Relaxed crystal structures

Sr8As5Te (I-4), relaxed in r2SCAN+rVV10:
{"group": "I-4", "cell": {"a": 9.517, "c": 9.455}, "sites": [["Sr", "8g", 0.0689, 0.3152, 0.9384], ["Sr", "8g", 0.0731, 0.1706, 0.3076], ["As", "2a", 0, 0, 0], ["As", "8g", 0.1281, 0.249, 0.6229], ["Te", "2c", 0, 0.5, 0.25]]}

Y2Ni12As7 (P-6), relaxed in r2SCAN+rVV10:
{"group": "P-6", "cell": {"a": 9.259, "c": 3.795}, "sites": [["Y", "1a", 0, 0, 0], ["Y", "1d", "1/3", "2/3", 0.5], ["Ni", "3j", 0.1035, 0.3911, 0], ["Ni", "3j", 0.3878, 0.205, 0], ["Ni", "3k", 0.043, 0.7591, 0.5], ["Ni", "3k", 0.5529, 0.1237, 0.5], ["As", "1e", "2/3", "1/3", 0], ["As", "3j", 0.0708, 0.6222, 0], ["As", "3k", 0.2609, 0.0354, 0.5]]}

Y2Ni12Ge7 (P-6), no spin, relaxed in r2SCAN+rVV10:
{"group": "P-6", "cell": {"a": 9.308, "c": 3.735}, "sites": [["Y", "1a", 0, 0, 0], ["Y", "1d", "1/3", "2/3", 0.5], ["Ni", "3j", 0.1135, 0.3854, 0], ["Ni", "3j", 0.3857, 0.2027, 0], ["Ni", "3k", 0.0379, 0.7552, 0.5], ["Ni", "3k", 0.5554, 0.13, 0.5], ["Ge", "1e", "2/3", "1/3", 0], ["Ge", "3j", 0.0618, 0.6063, 0], ["Ge", "3k", 0.2624, 0.033, 0.5]]}

Pt3CuAs8 (R-3), relaxed in r2SCAN+rVV10:
{"group": "R-3", "cell": {"a": 8.445, "c": 10.4}, "sites": [["Pt", "9d", 0.5, 0, 0.5], ["Cu", "3b", 0, 0, 0.5], ["As", "6c", 0, 0, 0.1157], ["As", "18f", 0.0108, 0.2537, 0.3735]]}

Ni8GaAs2 (Immm), relaxed in r2SCAN+rVV10:
{"group": "Immm", "cell": {"a": 3.604, "b": 6.483, "c": 10.843}, "sites": [["Ni", "4g", 0, 0.2888, 0], ["Ni", "4i", 0, 0, 0.1512], ["Ni", "8l", 0, 0.2329, 0.3346], ["Ga", "2b", 0, 0.5, 0.5], ["As", "4j", 0.5, 0, 0.3239]]}

Ni8GaAs2 (Immm), relaxed in PBEsol:
{"group": "Immm", "cell": {"a": 3.622, "b": 6.471, "c": 10.805}, "sites": [["Ni", "4g", 0, 0.2921, 0], ["Ni", "4i", 0, 0, 0.1499], ["Ni", "8l", 0, 0.2309, 0.335], ["Ga", "2b", 0, 0.5, 0.5], ["As", "4j", 0.5, 0, 0.3214]]}

ZrNi3As2 (C2/m), relaxed in r2SCAN+rVV10:
{"group": "C2/m", "cell": {"a": 15.064, "b": 3.715, "c": 9.186, "beta": 105.74}, "sites": [["Zr", "2a", 0, 0, 0], ["Zr", "4i", 0.1533, 0, 0.7], ["Ni", "2d", 0, 0.5, 0.5], ["Ni", "4i", 0.0394, 0, 0.3407], ["Ni", "4i", 0.2137, 0, 0.3893], ["Ni", "4i", 0.3213, 0, 0.0302], ["Ni", "4i", 0.377, 0, 0.7942], ["As", "4i", 0.1969, 0, 0.133], ["As", "4i", 0.3586, 0, 0.537], ["As", "4i", 0.4621, 0, 0.2076]]}

ZrNi3Ge2 (C2/m), no spin, relaxed in r2SCAN+rVV10:
{"group": "C2/m", "cell": {"a": 15.275, "b": 3.73, "c": 9.12, "beta": 108.25}, "sites": [["Zr", "2a", 0, 0, 0], ["Zr", "4i", 0.1535, 0, 0.6968], ["Ni", "2d", 0, 0.5, 0.5], ["Ni", "4i", 0.0408, 0, 0.3421], ["Ni", "4i", 0.2135, 0, 0.3928], ["Ni", "4i", 0.3168, 0, 0.0272], ["Ni", "4i", 0.3837, 0, 0.8055], ["Ge", "4i", 0.1989, 0, 0.1345], ["Ge", "4i", 0.3609, 0, 0.5426], ["Ge", "4i", 0.4598, 0, 0.2123]]}
